Relaxed structures from a DFT study of Te on Si's site at the single Shockley stacking fault (4,2) on (0001) in SiC (P63mc)

They can include metastable forms and reference structures, such as a clean host or a free molecule. Learned potentials proposed many of the starting structures, and made any amorphous part.

A guest at one site (C144Si143Te), relaxed in r2SCAN:
288
Lattice="9.2357 -5.3322 0 0 10.6644 0 -1.5393 -0.8887 30.214" pbc="T T T"
C 3.025 -0.267 1.754
C 4.821 2.845 1.754
C 4.645 -2.695 1.889
C 7.72 -2.663 1.891
C 0.006 -0.011 1.884
C 6.16 -0.002 1.87
C 1.547 2.661 1.894
C 7.734 2.656 1.889
C 0.008 5.31 1.892
C 3.091 5.332 1.884
C 6.195 5.362 1.889
C 1.532 7.95 1.888
Si 6.185 -3.548 2.522
Si 1.493 -0.959 2.511
Si 4.638 -0.92 2.519
Si 7.7 -0.891 2.517
Si 0.006 1.759 2.532
Si 6.194 1.775 2.519
Si 1.558 4.447 2.532
Si 7.704 4.437 2.517
Si 4.655 4.517 2.511
Si 0.008 7.082 2.522
Si 3.087 7.106 2.517
Te 3.353 1.618 2.651
C 6.149 -3.548 4.412
C 1.529 -0.88 4.41
C 4.597 -0.891 4.414
C 7.683 -0.881 4.409
C -0.022 1.78 4.419
C 6.148 1.796 4.414
C 4.605 4.448 4.41
C 7.688 4.449 4.408
C 1.526 4.461 4.419
C -0.01 7.113 4.412
C 3.069 7.114 4.408
C 2.981 1.833 4.709
Si 7.678 -4.442 5.043
Si 3.068 -1.777 5.045
Si 6.143 -1.773 5.045
Si 7.685 0.898 5.045
Si -0.012 3.562 5.044
Si 6.151 3.563 5.045
Si 1.528 6.236 5.043
Si 4.609 6.234 5.043
Si -0.016 8.888 5.043
Si 1.467 0.884 5.117
Si 4.617 0.889 5.058
Si 3.046 3.62 5.117
C 7.684 -4.441 6.934
C 3.066 -1.771 6.933
C 6.15 -1.77 6.933
C 7.686 0.891 6.933
C -0.008 3.559 6.932
C 6.145 3.562 6.933
C 1.531 6.231 6.934
C 4.608 6.232 6.932
C -0.015 8.89 6.932
C 1.506 0.875 6.983
C 4.615 0.89 6.953
C 3.074 3.59 6.983
Si 4.609 -2.656 7.563
Si 7.687 -2.662 7.564
Si -0.025 -0.006 7.59
Si 3.068 0.002 7.576
Si 6.15 0.004 7.574
Si 1.529 2.672 7.576
Si 4.611 2.674 7.576
Si 7.684 2.668 7.563
Si -0.009 5.338 7.564
Si 6.143 5.339 7.566
Si 3.071 5.357 7.59
Si 1.527 8.007 7.566
C 4.61 -2.659 9.457
C 7.688 -2.663 9.458
C -0.019 0 9.474
C 3.07 0.004 9.466
C 6.151 0.003 9.465
C 1.529 2.672 9.466
C 4.61 2.672 9.466
C 7.686 2.669 9.457
C -0.007 5.337 9.458
C 3.069 5.348 9.474
C 6.145 5.338 9.46
C 1.528 8.006 9.46
Si 7.683 -4.439 10.089
Si 3.07 -1.773 10.085
Si 6.15 -1.773 10.084
Si 1.528 0.892 10.086
Si 4.61 0.893 10.087
Si 7.689 0.893 10.084
Si -0.009 3.56 10.084
Si 3.07 3.563 10.086
Si 6.148 3.56 10.085
Si 1.528 6.23 10.089
Si 4.61 6.231 10.089
Si -0.012 8.889 10.089
C 7.687 -4.439 11.974
C 3.072 -1.774 11.971
C 6.15 -1.774 11.971
C 1.532 0.892 11.972
C 4.611 0.892 11.973
C 7.69 0.893 11.971
C -0.008 3.559 11.971
C 3.071 3.56 11.972
C 6.151 3.559 11.971
C 1.53 6.226 11.974
C 4.612 6.226 11.974
C -0.008 8.889 11.974
Si 6.15 -3.55 12.599
Si 1.532 -0.886 12.597
Si 4.611 -0.885 12.596
Si 7.689 -0.885 12.596
Si -0.007 1.781 12.597
Si 3.072 1.781 12.596
Si 6.151 1.781 12.596
Si 1.532 4.447 12.597
Si 4.612 4.448 12.597
Si 7.689 4.447 12.598
Si -0.008 7.113 12.599
Si 3.072 7.113 12.598
C 6.152 -3.552 14.485
C 1.535 -0.886 14.483
C 4.613 -0.886 14.483
C 7.692 -0.886 14.483
C -0.005 1.78 14.483
C 3.074 1.78 14.483
C 6.153 1.78 14.483
C 1.534 4.446 14.483
C 4.613 4.446 14.483
C 7.692 4.446 14.484
C -0.005 7.112 14.485
C 3.074 7.112 14.484
Si 4.613 -2.664 15.108
Si 7.692 -2.664 15.108
Si -0.004 0.002 15.107
Si 3.074 0.002 15.107
Si 6.153 0.002 15.107
Si 1.535 2.668 15.107
Si 4.614 2.668 15.107
Si 7.692 2.669 15.108
Si -0.005 5.334 15.108
Si 3.074 5.334 15.107
Si 6.153 5.335 15.108
Si 1.535 8.001 15.108
C 4.615 -2.665 16.994
C 7.694 -2.665 16.994
C -0.002 0.001 16.993
C 3.076 0.001 16.993
C 6.155 0.001 16.993
C 1.537 2.667 16.993
C 4.616 2.667 16.993
C 7.694 2.667 16.994
C -0.002 5.333 16.994
C 3.076 5.333 16.993
C 6.155 5.333 16.994
C 1.537 7.999 16.994
Si 7.695 -4.443 17.623
Si 3.077 -1.776 17.623
Si 6.155 -1.777 17.622
Si 1.537 0.89 17.623
Si 4.616 0.89 17.623
Si 7.695 0.89 17.623
Si -0.002 3.556 17.623
Si 3.077 3.556 17.622
Si 6.155 3.556 17.623
Si 1.537 6.222 17.623
Si 4.616 6.222 17.623
Si -0.002 8.888 17.623
C 7.697 -4.444 19.514
C 3.079 -1.778 19.514
C 6.158 -1.778 19.514
C 1.54 0.888 19.514
C 4.618 0.888 19.514
C 7.697 0.888 19.514
C 0.001 3.554 19.514
C 3.079 3.554 19.514
C 6.157 3.554 19.514
C 1.54 6.22 19.514
C 4.618 6.22 19.514
C 0 8.887 19.514
Si 4.619 -2.667 20.136
Si 7.697 -2.667 20.136
Si 0.001 -0.001 20.137
Si 3.079 -0.001 20.136
Si 6.158 -0.001 20.136
Si 1.54 2.665 20.137
Si 4.618 2.666 20.136
Si 7.697 2.666 20.136
Si 0.001 5.331 20.136
Si 3.079 5.331 20.136
Si 6.158 5.331 20.136
Si 1.54 7.998 20.136
C 4.622 -2.668 22.021
C 7.7 -2.668 22.022
C 0.003 -0.002 22.022
C 3.081 -0.002 22.022
C 6.161 -0.003 22.021
C 1.542 2.664 22.022
C 4.62 2.665 22.021
C 7.699 2.664 22.022
C 0.003 5.33 22.022
C 3.082 5.33 22.022
C 6.161 5.33 22.022
C 1.542 7.997 22.021
Si 6.16 1.774 22.649
Si 3.082 7.109 22.649
Si 6.161 -3.557 22.652
Si 1.542 -0.891 22.652
Si 4.621 -0.891 22.651
Si 7.701 -0.892 22.652
Si 0.003 1.775 22.652
Si 3.082 1.775 22.652
Si 1.543 4.441 22.652
Si 4.622 4.442 22.651
Si 7.7 4.441 22.652
Si 0.003 7.107 22.652
C 6.165 -3.559 24.544
C 1.544 -0.892 24.543
C 4.624 -0.892 24.542
C 7.704 -0.894 24.544
C 0.006 1.774 24.544
C 3.084 1.774 24.543
C 6.16 1.772 24.539
C 1.546 4.44 24.545
C 4.624 4.442 24.543
C 7.702 4.439 24.545
C 0.005 7.105 24.543
C 3.085 7.109 24.539
Si 4.626 -2.67 25.163
Si 7.703 -2.67 25.169
Si 0.006 -0.003 25.167
Si 3.084 -0.004 25.165
Si 6.165 -0.005 25.163
Si 1.545 2.662 25.167
Si 4.624 2.663 25.164
Si 7.698 2.659 25.162
Si 0.007 5.328 25.169
Si 3.085 5.334 25.162
Si 6.164 5.328 25.169
Si 1.545 7.994 25.164
C 4.631 -2.672 27.048
C 6.169 -0.009 27.048
C 4.624 2.663 27.049
C 7.695 2.654 27.044
C 3.088 5.339 27.044
C 1.545 7.994 27.049
C 7.706 -2.672 27.058
C 0.008 -0.005 27.055
C 3.088 -0.006 27.052
C 1.547 2.661 27.055
C 0.01 5.326 27.058
C 6.167 5.326 27.058
Si 7.706 -4.449 27.685
Si 3.093 -1.788 27.668
Si 6.167 -1.783 27.68
Si 1.55 0.882 27.679
Si 4.633 0.881 27.668
Si 7.704 0.88 27.68
Si 0.009 3.548 27.685
Si 6.163 3.547 27.681
Si 3.086 3.566 27.66
Si 1.548 6.219 27.681
Si 4.629 6.218 27.68
Si -0.006 8.874 27.66
C 3.098 -1.795 29.548
C 4.642 0.88 29.548
C 3.087 3.579 29.533
C -0.017 8.867 29.533
C 7.711 -4.449 29.577
C 6.168 -1.784 29.569
C 1.564 0.874 29.582
C 7.706 0.875 29.569
C 0.012 3.544 29.577
C 6.163 3.546 29.572
C 1.549 6.219 29.572
C 4.634 6.219 29.569
Si 1.535 -0.947 30.132
Si 3.126 1.809 30.132
Si 6.171 -3.557 30.207
Si 4.627 -0.894 30.191
Si 0.021 1.765 30.202
Si 6.173 1.769 30.206
Si -1.531 4.432 30.207
Si 1.55 4.442 30.198
Si 4.63 4.445 30.201
Si 0.004 7.098 30.201
Si 3.094 7.099 30.206
Si -1.533 9.767 30.198

A guest at one site (C144Si143Te), relaxed in r2SCAN:
288
Lattice="9.2357 -5.3322 0 0 10.6644 0 -1.5393 -0.8887 30.214" pbc="T T T"
C 3.131 -0.268 1.753
C 1.334 2.846 1.753
C 4.624 -2.715 1.887
C 7.657 -2.676 1.888
C -0.003 -0.002 1.87
C 6.15 -0.011 1.883
C 4.609 2.661 1.893
C 7.672 2.67 1.89
C 3.066 5.331 1.883
C 6.148 5.309 1.89
C -0.039 5.362 1.887
C 1.512 7.969 1.888
Si 6.149 -3.583 2.521
Si 4.663 -0.959 2.51
Si 1.519 -0.921 2.517
Si 7.688 -0.895 2.516
Si -0.039 1.776 2.517
Si 6.151 1.758 2.531
Si 4.598 4.447 2.531
Si 7.692 4.441 2.516
Si 1.501 4.518 2.51
Si -0.028 7.116 2.521
Si 3.069 7.105 2.516
Te 2.807 1.621 2.648
C 6.167 -3.552 4.411
C 1.559 -0.89 4.412
C 4.628 -0.88 4.409
C 7.704 -0.883 4.407
C 0.009 1.795 4.412
C 6.178 1.78 4.418
C 1.552 4.448 4.409
C 4.631 4.46 4.418
C 7.71 4.451 4.408
C 0.007 7.116 4.411
C 3.087 7.113 4.407
C 3.174 1.833 4.707
Si 7.707 -4.434 5.044
Si 3.089 -1.777 5.044
Si 6.173 -1.777 5.042
Si 7.714 0.891 5.042
Si 0.006 3.563 5.044
Si 6.168 3.561 5.043
Si 1.548 6.234 5.042
Si 4.629 6.235 5.042
Si 0.013 8.892 5.044
Si 1.54 0.889 5.057
Si 4.69 0.883 5.115
Si 3.11 3.619 5.115
C 7.707 -4.441 6.931
C 3.09 -1.771 6.932
C 6.171 -1.775 6.931
C 7.709 0.891 6.933
C 0.011 3.562 6.932
C 6.164 3.559 6.93
C 1.549 6.232 6.931
C 4.626 6.23 6.933
C 0.007 8.895 6.931
C 1.541 0.89 6.952
C 4.65 0.875 6.981
C 3.083 3.589 6.981
Si 4.63 -2.658 7.565
Si 7.709 -2.664 7.561
Si 0.006 0.004 7.573
Si 3.089 0.001 7.575
Si 6.182 -0.007 7.588
Si 1.546 2.674 7.575
Si 4.628 2.671 7.574
Si 7.706 2.67 7.563
Si 0.014 5.338 7.565
Si 6.165 5.338 7.563
Si 3.085 5.357 7.588
Si 1.547 8.008 7.561
C 4.629 -2.659 9.459
C 7.707 -2.663 9.456
C 0.005 0.003 9.464
C 3.087 0.004 9.465
C 6.176 0 9.473
C 1.547 2.671 9.465
C 4.628 2.672 9.465
C 7.704 2.669 9.457
C 0.012 5.338 9.459
C 3.088 5.348 9.473
C 6.164 5.337 9.457
C 1.547 8.005 9.456
Si 7.704 -4.44 10.083
Si 3.087 -1.773 10.084
Si 6.169 -1.776 10.087
Si 1.546 0.893 10.086
Si 4.629 0.892 10.085
Si 7.709 0.893 10.088
Si 0.008 3.56 10.084
Si 3.087 3.563 10.085
Si 6.166 3.56 10.083
Si 1.547 6.23 10.087
Si 4.628 6.23 10.088
Si 0.007 8.891 10.083
C 7.702 -4.44 11.97
C 3.085 -1.775 11.97
C 6.164 -1.776 11.973
C 1.545 0.892 11.971
C 4.625 0.892 11.971
C 7.705 0.893 11.973
C 0.006 3.559 11.97
C 3.085 3.559 11.971
C 6.165 3.559 11.97
C 1.545 6.226 11.973
C 4.626 6.226 11.973
C 0.006 8.89 11.97
Si 6.164 -3.552 12.598
Si 1.545 -0.886 12.595
Si 4.624 -0.886 12.595
Si 7.703 -0.885 12.596
Si 0.006 1.781 12.595
Si 3.085 1.781 12.595
Si 6.164 1.781 12.595
Si 1.545 4.447 12.595
Si 4.625 4.447 12.595
Si 7.703 4.447 12.595
Si 0.006 7.114 12.598
Si 3.085 7.113 12.596
C 6.162 -3.553 14.484
C 1.544 -0.887 14.482
C 4.622 -0.887 14.482
C 7.701 -0.886 14.483
C 0.004 1.78 14.482
C 3.083 1.78 14.482
C 6.162 1.78 14.482
C 1.543 4.446 14.482
C 4.622 4.446 14.482
C 7.701 4.446 14.482
C 0.004 7.112 14.484
C 3.083 7.112 14.483
Si 4.622 -2.664 15.107
Si 7.701 -2.664 15.107
Si 0.004 0.002 15.106
Si 3.082 0.002 15.106
Si 6.161 0.002 15.106
Si 1.543 2.668 15.106
Si 4.622 2.668 15.106
Si 7.7 2.668 15.107
Si 0.004 5.334 15.107
Si 3.082 5.334 15.106
Si 6.161 5.334 15.107
Si 1.543 8 15.107
C 4.62 -2.665 16.993
C 7.698 -2.665 16.993
C 0.002 0.001 16.992
C 3.08 0.001 16.992
C 6.159 0.001 16.992
C 1.541 2.667 16.992
C 4.62 2.667 16.992
C 7.698 2.667 16.993
C 0.002 5.333 16.993
C 3.08 5.333 16.992
C 6.159 5.333 16.993
C 1.541 7.999 16.993
Si 7.698 -4.443 17.622
Si 3.08 -1.777 17.622
Si 6.158 -1.777 17.622
Si 1.541 0.889 17.621
Si 4.619 0.889 17.621
Si 7.698 0.889 17.622
Si 0.002 3.555 17.622
Si 3.08 3.555 17.621
Si 6.158 3.555 17.622
Si 1.541 6.222 17.622
Si 4.619 6.221 17.622
Si 0.001 8.888 17.622
C 7.695 -4.444 19.513
C 3.078 -1.778 19.513
C 6.156 -1.778 19.513
C 1.538 0.888 19.513
C 4.617 0.888 19.513
C 7.695 0.888 19.513
C -0.001 3.554 19.513
C 3.078 3.554 19.513
C 6.156 3.554 19.513
C 1.538 6.22 19.513
C 4.617 6.22 19.513
C -0.001 8.886 19.513
Si 4.617 -2.667 20.135
Si 7.695 -2.667 20.135
Si -0.001 -0.001 20.135
Si 3.077 -0.001 20.136
Si 6.156 -0.001 20.135
Si 1.538 2.665 20.135
Si 4.616 2.665 20.135
Si 7.695 2.665 20.135
Si -0.001 5.331 20.135
Si 3.077 5.331 20.135
Si 6.156 5.331 20.135
Si 1.538 7.998 20.135
C 4.614 -2.668 22.021
C 7.693 -2.668 22.02
C -0.003 -0.002 22.021
C 3.075 -0.002 22.021
C 6.153 -0.002 22.021
C 1.536 2.664 22.021
C 4.614 2.664 22.021
C 7.692 2.664 22.02
C -0.004 5.33 22.021
C 3.075 5.33 22.021
C 6.153 5.329 22.02
C 1.536 7.996 22.02
Si 6.154 -3.558 22.648
Si 7.692 4.441 22.65
Si -0.004 7.108 22.648
Si 1.536 -0.891 22.65
Si 4.614 -0.891 22.651
Si 7.692 -0.891 22.65
Si -0.004 1.775 22.65
Si 3.075 1.775 22.651
Si 6.152 1.775 22.651
Si 1.535 4.441 22.651
Si 4.613 4.44 22.651
Si 3.075 7.106 22.65
C 6.153 -3.561 24.538
C 1.534 -0.892 24.542
C 4.612 -0.893 24.543
C 7.689 -0.891 24.542
C -0.006 1.774 24.542
C 3.073 1.774 24.543
C 6.149 1.773 24.543
C 1.532 4.44 24.543
C 4.61 4.438 24.543
C 7.69 4.44 24.541
C -0.007 7.109 24.538
C 3.073 7.104 24.542
Si 4.616 -2.674 25.161
Si 7.69 -2.669 25.163
Si -0.006 -0.004 25.164
Si 3.072 -0.003 25.166
Si 6.149 -0.004 25.168
Si 1.533 2.662 25.166
Si 4.61 2.662 25.168
Si 7.688 2.662 25.162
Si -0.008 5.334 25.161
Si 3.071 5.327 25.168
Si 6.149 5.327 25.162
Si 1.533 7.994 25.163
C 4.619 -2.679 27.043
C 7.689 -2.669 27.048
C 7.683 2.66 27.047
C -0.01 5.339 27.043
C 6.145 5.323 27.047
C 1.533 7.994 27.048
C -0.01 -0.006 27.051
C 3.07 -0.005 27.054
C 6.146 -0.006 27.057
C 1.531 2.661 27.054
C 4.607 2.66 27.057
C 3.068 5.326 27.057
Si 7.68 -4.451 27.667
Si 3.084 -1.79 27.659
Si 6.151 -1.785 27.68
Si 1.528 0.882 27.678
Si 4.607 0.883 27.684
Si 7.684 0.886 27.679
Si 3.069 3.548 27.684
Si 6.147 3.549 27.679
Si -0.008 3.566 27.659
Si 1.529 6.219 27.68
Si 4.61 6.212 27.679
Si -0.015 8.877 27.667
C 7.671 -4.453 29.547
C 3.095 -1.797 29.532
C -0.009 3.579 29.532
C -0.021 8.869 29.547
C 6.15 -1.786 29.571
C 1.513 0.874 29.581
C 4.602 0.883 29.576
C 7.679 0.886 29.568
C 3.066 3.544 29.576
C 6.145 3.548 29.568
C 1.529 6.219 29.571
C 4.607 6.207 29.568
Si 1.543 -0.947 30.131
Si -0.048 1.81 30.131
Si 6.14 -3.563 30.205
Si 4.611 -0.898 30.197
Si 7.684 -0.887 30.2
Si 3.057 1.765 30.2
Si 6.143 1.775 30.206
Si 1.528 4.442 30.197
Si 4.609 4.432 30.206
Si 7.687 4.438 30.19
Si -0.016 7.099 30.205
Si 3.074 7.097 30.2

A guest at one site (C144Si143Te), relaxed in r2SCAN:
288
Lattice="9.2357 -5.3322 0 0 10.6644 0 -1.5393 -0.8887 30.214" pbc="T T T"
Si 4.621 -2.665 -0.002
Si 6.156 0.026 -0.003
Si 7.706 2.668 0.009
Si 0.002 5.335 -0.002
Si 3.1 5.319 -0.003
Si 6.163 5.34 0.009
Te 0.3 0.174 0.096
C 4.612 -2.673 1.898
C 7.687 -2.667 1.89
C 3.061 -0.02 1.897
C 6.145 -0.002 1.898
C 1.513 2.661 1.897
C 4.604 2.658 1.891
C 7.685 2.661 1.909
C -0.009 5.33 1.898
C 3.07 5.323 1.898
C 6.146 5.325 1.909
C 1.533 7.991 1.89
C -0.058 -0.033 2.161
Si 6.148 -3.56 2.527
Si 4.61 -0.898 2.526
Si 7.686 -0.887 2.524
Si 3.06 1.767 2.515
Si 6.14 1.769 2.526
Si 1.527 4.442 2.527
Si 4.602 4.433 2.526
Si -0.009 7.104 2.527
Si 3.075 7.1 2.524
Si 1.553 -0.923 2.596
Si -0.023 1.806 2.596
Si 7.632 4.406 2.599
C 6.148 -3.561 4.418
C 4.608 -0.898 4.419
C 7.686 -0.892 4.416
C 3.063 1.768 4.41
C 6.14 1.77 4.419
C 1.526 4.44 4.419
C 4.603 4.433 4.419
C -0.011 7.105 4.418
C 3.07 7.102 4.416
C 1.538 -0.907 4.461
C -0.017 1.785 4.461
C 7.659 4.422 4.471
Si 6.148 -1.783 5.046
Si 4.603 0.88 5.043
Si 7.683 0.885 5.044
Si 3.063 3.547 5.043
Si 1.529 6.216 5.046
Si 4.608 6.211 5.044
Si 7.676 -4.452 5.065
Si 3.079 -1.792 5.063
Si 1.531 0.884 5.06
Si 6.128 3.538 5.071
Si -0.013 3.563 5.063
Si -0.018 8.874 5.065
C 7.683 -4.449 6.946
C 3.074 -1.787 6.944
C 6.149 -1.783 6.933
C 1.53 0.883 6.942
C 4.605 0.882 6.932
C 7.685 0.885 6.933
C 3.066 3.548 6.932
C -0.011 3.556 6.944
C 1.53 6.217 6.933
C 4.609 6.214 6.933
C -0.011 8.879 6.946
C 6.137 3.543 6.951
Si 4.612 -2.674 7.569
Si 7.686 -2.669 7.571
Si -0.011 -0.006 7.571
Si 3.07 -0.007 7.569
Si 6.147 -0.005 7.564
Si 1.529 2.663 7.569
Si 4.601 2.657 7.572
Si 7.683 2.659 7.572
Si -0.01 5.332 7.569
Si 3.069 5.326 7.564
Si 6.144 5.324 7.572
Si 1.531 7.991 7.571
C 4.612 -2.672 9.46
C 7.689 -2.669 9.46
C -0.008 -0.004 9.461
C 3.071 -0.005 9.459
C 6.149 -0.004 9.456
C 1.531 2.663 9.459
C 4.607 2.66 9.462
C 7.688 2.661 9.461
C -0.008 5.331 9.46
C 3.071 5.328 9.456
C 6.148 5.327 9.461
C 1.533 7.994 9.46
Si 7.689 -4.447 10.083
Si 3.073 -1.782 10.083
Si 6.15 -1.781 10.083
Si 1.532 0.885 10.083
Si 4.61 0.884 10.084
Si 7.688 0.885 10.083
Si 6.148 3.55 10.084
Si -0.007 3.552 10.083
Si 3.07 3.551 10.084
Si 1.533 6.217 10.083
Si 4.61 6.216 10.083
Si -0.007 8.883 10.083
C 7.692 -4.446 11.968
C 3.074 -1.78 11.968
C 6.153 -1.779 11.968
C 1.535 0.886 11.968
C 4.613 0.886 11.968
C 7.691 0.886 11.968
C -0.004 3.553 11.968
C 3.074 3.553 11.968
C 6.152 3.552 11.968
C 1.535 6.218 11.968
C 4.613 6.218 11.968
C -0.005 8.884 11.968
Si 6.153 -3.557 12.594
Si 1.535 -0.891 12.593
Si 4.614 -0.891 12.594
Si 7.692 -0.891 12.594
Si -0.004 1.775 12.593
Si 3.075 1.775 12.594
Si 6.153 1.775 12.594
Si 1.535 4.442 12.594
Si 4.614 4.441 12.594
Si 7.692 4.441 12.594
Si -0.004 7.107 12.594
Si 3.075 7.107 12.594
C 6.156 -3.555 14.479
C 1.538 -0.889 14.479
C 4.616 -0.889 14.479
C 7.695 -0.889 14.479
C -0.001 1.777 14.479
C 3.077 1.777 14.479
C 6.156 1.777 14.479
C 1.538 4.443 14.479
C 4.616 4.443 14.479
C 7.695 4.443 14.479
C -0.001 7.109 14.479
C 3.077 7.109 14.479
Si 4.617 -2.666 15.104
Si 7.696 -2.666 15.104
Si -0.001 0 15.104
Si 3.078 0 15.104
Si 6.156 0 15.104
Si 1.538 2.666 15.104
Si 4.617 2.666 15.104
Si 7.696 2.666 15.104
Si -0.001 5.332 15.104
Si 3.078 5.332 15.104
Si 6.156 5.332 15.104
Si 1.538 7.998 15.104
C 4.62 -2.665 16.989
C 7.698 -2.665 16.989
C 0.002 0.001 16.989
C 3.08 0.001 16.989
C 6.159 0.001 16.989
C 1.541 2.667 16.989
C 4.62 2.667 16.989
C 7.698 2.667 16.989
C 0.002 5.334 16.989
C 3.08 5.333 16.989
C 6.159 5.333 16.989
C 1.541 8 16.989
Si 7.699 -4.442 17.619
Si 3.081 -1.775 17.619
Si 6.16 -1.776 17.619
Si 1.542 0.89 17.62
Si 4.62 0.89 17.619
Si 7.699 0.89 17.619
Si 0.003 3.556 17.619
Si 3.081 3.556 17.619
Si 6.159 3.556 17.619
Si 1.542 6.223 17.619
Si 4.62 6.222 17.619
Si 0.002 8.889 17.619
C 7.701 -4.44 19.51
C 3.084 -1.774 19.51
C 6.163 -1.774 19.509
C 1.545 0.892 19.51
C 4.622 0.892 19.509
C 7.702 0.892 19.51
C 0.006 3.558 19.51
C 3.084 3.558 19.509
C 6.162 3.558 19.51
C 1.545 6.225 19.509
C 4.623 6.224 19.51
C 0.005 8.89 19.51
Si 4.624 -2.662 20.132
Si 7.703 -2.662 20.133
Si 0.006 0.004 20.133
Si 3.085 0.004 20.134
Si 6.162 0.004 20.132
Si 1.545 2.67 20.134
Si 4.623 2.669 20.133
Si 7.702 2.669 20.133
Si 0.007 5.336 20.132
Si 3.084 5.335 20.132
Si 6.162 5.336 20.133
Si 1.546 8.002 20.133
C 4.628 -2.66 22.015
C 7.706 -2.659 22.018
C 0.008 0.005 22.017
C 3.088 0.006 22.019
C 6.163 0.006 22.015
C 1.549 2.671 22.019
C 4.625 2.67 22.018
C 7.704 2.671 22.018
C 0.01 5.338 22.015
C 3.087 5.335 22.015
C 6.165 5.337 22.018
C 1.55 8.003 22.018
Si 6.166 -3.548 22.647
Si 1.549 -0.882 22.648
Si 7.705 -0.877 22.644
Si 0.01 1.783 22.648
Si 6.164 1.782 22.647
Si 4.625 4.447 22.647
Si 7.705 4.449 22.647
Si 0.01 7.115 22.647
Si 3.093 7.112 22.644
Si 4.627 -0.884 22.65
Si 3.087 1.783 22.653
Si 1.548 4.449 22.65
C 6.172 -3.546 24.537
C 1.552 -0.881 24.539
C 4.629 -0.883 24.544
C 7.707 -0.868 24.53
C 0.012 1.785 24.539
C 3.089 1.784 24.547
C 6.164 1.784 24.538
C 4.627 4.447 24.538
C 7.707 4.45 24.538
C 1.55 4.451 24.544
C 0.015 7.118 24.537
C 3.102 7.109 24.53
Si 7.712 -2.64 25.144
Si 1.569 7.999 25.144
Si 4.633 -2.661 25.167
Si 0.011 0.007 25.161
Si 3.09 0.005 25.171
Si 6.167 0.01 25.167
Si 1.549 2.674 25.171
Si 4.629 2.673 25.17
Si 7.704 2.67 25.155
Si 0.012 5.343 25.167
Si 3.092 5.336 25.167
Si 6.164 5.337 25.156
C 7.715 -2.62 27.015
C 7.705 2.666 27.04
C 6.161 5.34 27.04
C 1.588 7.992 27.015
C 4.638 -2.661 27.057
C 0.003 0.002 27.057
C 3.091 0.006 27.059
C 6.166 0.014 27.057
C 1.551 2.674 27.059
C 4.633 2.675 27.061
C 0.014 5.347 27.057
C 3.095 5.334 27.057
Si 7.681 -4.389 27.602
Si 0.039 8.847 27.602
Si 3.1 -1.772 27.681
Si 6.169 -1.762 27.682
Si 1.551 0.896 27.682
Si 4.627 0.9 27.689
Si 7.709 0.896 27.686
Si 0.015 3.571 27.681
Si 3.093 3.558 27.689
Si 6.178 3.567 27.673
Si 1.559 6.224 27.682
Si 4.63 6.228 27.686
C 7.609 -4.182 29.427
C 0.182 8.681 29.426
C 3.103 -1.774 29.577
C 6.144 -1.725 29.578
C 1.543 0.891 29.562
C 4.623 0.907 29.582
C 7.698 0.883 29.581
C 0.015 3.575 29.577
C 3.097 3.551 29.582
C 6.156 3.554 29.572
C 1.578 6.184 29.578
C 4.614 6.225 29.581
Si 6.1 -3.482 30.194
Si 1.551 -0.892 30.205
Si 0.003 1.79 30.205
Si 3.082 1.779 30.203
Si 0.034 7.024 30.194
